Relaxed structures: InP/In0.5Al0.5P on In0.75Al0.25P(001)

Each layer is strained to the substrate's lattice, and an alloy is one quasirandom cell.

Bulk InP, strained in its (001) plane (InP), relaxed in r2SCAN+rVV10:
{"group": "I-4m2", "cell": {"a": 4.087, "c": 6.003}, "sites": [["In", "2a", 0, 0, 0], ["P", "2d", 0, 0.5, 0.75]]}

Bulk In0.5Al0.5P, strained in its (001) plane (In0.5Al0.5P), relaxed in r2SCAN+rVV10:
{"group": "C2", "cell": {"a": 11.56, "b": 11.56, "c": 11.082, "beta": 90.0}, "sites": [["Al", "4c", 0.1211, 0.6249, 0.8701], ["Al", "4c", 0.1212, 0.6251, 0.3799], ["Al", "4c", 0.1249, 0.8711, 0.621], ["Al", "4c", 0.125, 0.379, 0.6193], ["In", "4c", 0.1249, 0.3794, 0.1299], ["In", "4c", 0.1249, 0.8705, 0.1301], ["In", "4c", 0.1295, 0.125, 0.38], ["In", "4c", 0.1296, 0.125, 0.87], ["P", "2a", 0, 0.2498, 0], ["P", "2a", 0, 0.7359, 0], ["P", "2b", 0, 0.2632, 0.5], ["P", "2b", 0, 0.7499, 0.5], ["P", "4c", 0.0067, 0.9935, 0.7392], ["P", "4c", 0.0069, 0.5071, 0.7393], ["P", "4c", 0.2364, 0.7505, 0.7496], ["P", "4c", 0.243, 0.493, 0.4898], ["P", "4c", 0.2434, 0.5065, 0.9895], ["P", "4c", 0.25, 0.7501, 0.2711]]}

A superlattice of the two layers (12 Al, 36 In and 48 P atoms), relaxed in r2SCAN:
96
Lattice="8.1742 0 0 0 8.1742 0 0 0 34.6323" pbc="T T T"
In 4.103 4.109 0.811
In 8.156 4.108 0.767
In 4.104 8.152 0.772
In 8.157 8.152 0.762
P 2.031 4.106 2.266
P 6.142 4.09 2.304
P 2.04 8.153 2.252
P 6.133 8.17 2.289
In 2.04 2.039 3.747
In 6.134 2.039 3.789
In 2.039 6.134 3.786
In 6.134 6.134 3.797
P 0.011 2.042 5.276
P 4.076 2.043 5.27
P 0.003 6.132 5.292
P 4.083 6.131 5.286
In 0.003 0.004 6.784
In 4.084 0.004 6.781
In 0.003 4.083 6.784
In 4.084 4.083 6.782
P 2.043 0 8.284
P 6.131 0.001 8.279
P 2.043 4.086 8.288
P 6.131 4.086 8.284
In 2.04 2.04 9.785
In 6.134 2.04 9.784
In 2.041 6.134 9.786
In 6.134 6.134 9.785
P 0.001 2.041 11.29
P 4.087 2.033 11.277
P 0.002 6.134 11.296
P 4.086 6.141 11.282
In 0.004 0.004 12.802
In 4.083 0.003 12.798
In 0.005 4.084 12.792
In 4.083 4.083 12.757
P 2.046 0.012 14.315
P 6.129 0.003 14.299
P 2.062 4.075 14.279
P 6.113 4.083 14.262
In 2.066 2.06 15.824
In 6.111 2.06 15.783
In 2.065 6.115 15.777
In 6.11 6.114 15.771
P 8.172 6.035 17.241
P 8.155 2.137 17.281
P 4.09 6.134 17.322
P 4.11 2.04 17.362
Al 4.103 4.104 18.601
Al 8.156 4.104 18.604
Al 4.105 8.157 18.62
In 8.152 8.156 18.648
P 2.046 4.088 19.833
P 6.125 4.182 19.915
P 2.162 0.002 19.963
P 6.006 8.081 20.044
In 2.086 2.085 21.4
In 6.093 2.083 21.393
In 2.084 6.091 21.396
Al 6.096 6.094 21.363
P 8.058 6.127 22.703
P 0 2.042 22.831
P 4.212 6.012 22.824
P 4.092 2.151 22.954
Al 4.122 4.12 24.268
In 8.133 4.124 24.267
In 4.126 8.132 24.27
In 8.133 8.132 24.267
P 2.152 4.205 25.597
P 6.014 4.089 25.717
P 2.042 8.066 25.718
P 6.129 0 25.837
In 2.084 2.084 27.038
Al 6.097 2.079 27.048
Al 2.079 6.097 27.027
Al 6.097 6.098 27.038
P 0 6.007 28.245
P 8.066 2.161 28.363
P 4.089 6.127 28.372
P 4.204 2.047 28.489
Al 4.12 4.122 29.713
Al 8.14 4.123 29.696
Al 4.122 8.139 29.711
In 8.135 8.135 29.667
P 2.04 4.092 30.914
P 2.135 -0.001 30.992
P 6.132 4.209 31.042
P 6.035 8.059 31.121
In 2.06 2.067 32.454
In 6.114 2.066 32.461
In 2.06 6.112 32.462
Al 6.115 6.115 32.493
P 8.079 6.129 33.845
P 0.002 2.045 33.929
P 4.184 6.11 33.882
P 4.085 2.062 33.966
